Relaxed structures from a DFT study of N on O's site in SnO2 (P42/mnm)

They can include metastable forms, forms that only their symmetry keeps from distorting, and reference structures, such as a clean host or a free molecule. Many lattices were held, and may come from another functional. Learned potentials proposed many of the starting structures, and made any amorphous part.

A supercell with the defect (1 N, 79 O and 40 Sn atoms, charge +2, net moment 1 μB), relaxed in HSE06:
120
Lattice="9.5191 -4.7596 -6.4013 -4.7596 -9.5191 6.4013 -9.5191 4.7596 -6.4013" pbc="T T T"
O 0.965 -0.836 -11.246
O 1.451 -3.258 -9.611
O -1.441 -1.464 -9.609
O -3.297 1.46 -9.602
O -3.79 -5.632 -8.105
O -0.939 -3.853 -7.999
O 3.821 -3.856 -8.01
Sn -2.39 -2.392 -8.009
Sn 2.393 -2.372 -8.001
O -3.842 -0.936 -7.999
O 0.936 -0.914 -8.004
O -5.688 0.917 -7.996
Sn -4.801 -4.793 -6.515
O -3.624 -7.675 -6.425
O -1.387 -6.266 -6.396
O 3.258 -6.188 -6.387
Sn 4.741 -4.771 -6.4
Sn 0.022 -4.721 -6.397
O -3.298 -3.387 -6.387
O 1.464 -3.282 -6.391
O 6.206 -3.335 -6.408
O -6.187 -1.503 -6.392
O -1.467 -1.482 -6.407
Sn -4.76 -0.007 -6.401
Sn -0.005 -0.025 -6.399
O -3.298 1.444 -6.409
O -8.071 1.498 -6.397
N -3.784 -6.568 -5.591
O -0.887 -8.685 -4.806
O -5.703 -8.594 -4.798
O 3.808 -8.598 -4.809
Sn 7.106 -7.151 -4.788
Sn -7.181 -7.144 -4.818
Sn 2.365 -7.13 -4.791
O 0.879 -5.688 -4.776
O 5.662 -5.687 -4.798
O -5.599 -3.963 -4.815
O -0.947 -3.86 -4.792
O 3.838 -3.826 -4.792
Sn -7.144 -2.377 -4.807
Sn -2.391 -2.388 -4.809
Sn 2.408 -2.354 -4.797
O -8.575 -0.899 -4.803
O -3.844 -0.947 -4.801
O 0.927 -0.922 -4.789
O -5.696 0.902 -4.803
Sn -7.123 2.395 -4.807
Sn -2.043 -7.137 -4.641
O -1.444 -10.977 -3.203
Sn 0.047 -9.573 -3.174
Sn -4.736 -9.511 -3.205
Sn 4.731 -9.516 -3.239
O 1.432 -8.055 -3.197
O 6.193 -8.054 -3.204
O -3.235 -8.04 -3.193
O -6.164 -6.236 -3.232
O 3.285 -6.21 -3.199
Sn 4.753 -4.762 -3.196
Sn -9.529 -4.746 -3.201
Sn 0.049 -4.682 -3.172
O -3.32 -3.397 -3.23
O -8.035 -3.319 -3.202
O 1.466 -3.242 -3.187
O -6.189 -1.519 -3.208
O -1.466 -1.496 -3.192
O -10.923 -1.442 -3.249
Sn -9.506 0.05 -3.218
Sn -4.769 -0.013 -3.206
Sn 0.006 -0.007 -3.191
O -3.32 1.441 -3.214
O -1.433 -6.121 -3.085
Sn -4.914 -4.652 -3.061
Sn -11.828 -2.292 -1.67
Sn 2.349 -11.932 -1.618
O 0.918 -10.465 -1.58
O -5.657 -8.597 -1.607
O -0.905 -8.585 -1.605
O 3.805 -8.603 -1.642
Sn -7.126 -7.168 -1.605
Sn 2.365 -7.126 -1.601
O -8.559 -5.674 -1.631
O -3.881 -5.671 -1.615
O 0.944 -5.646 -1.582
O -10.472 -3.838 -1.567
O -0.914 -3.808 -1.584
Sn -2.418 -2.416 -1.608
Sn 2.4 -2.354 -1.581
Sn -7.187 -2.331 -1.584
O -3.866 -0.96 -1.608
O -8.603 -0.883 -1.614
Sn -2.401 -7.149 -1.548
O -5.751 -3.797 -1.5
O 0.962 -0.835 -1.542
O -1.45 -10.965 -0.002
O 3.235 -10.975 -0.034
Sn -0.001 -9.51 0.004
O -3.319 -8.068 0.02
O 1.481 -8.076 0.01
O -10.933 -6.217 0.005
O -6.218 -6.233 -0.008
O -1.469 -6.205 0.009
Sn -9.452 -4.804 -0.02
Sn -4.767 -4.781 0.035
Sn 0 -4.743 0.009
O -8.1 -3.272 0.008
O -3.324 -3.326 0.001
O -1.515 -1.494 0.001
Sn -0.132 -0.058 0.007
O 0.915 -10.436 1.607
O -5.681 -8.624 1.607
O -0.92 -8.587 1.602
Sn -7.129 -7.169 1.596
Sn -2.383 -7.145 1.599
O -8.564 -5.696 1.602
O -3.841 -5.695 1.601
O -0.928 -3.821 1.594
O -1.453 -10.954 3.217
O -3.288 -8.047 3.222
O -6.223 -6.241 3.2
O -5.727 -8.638 4.796
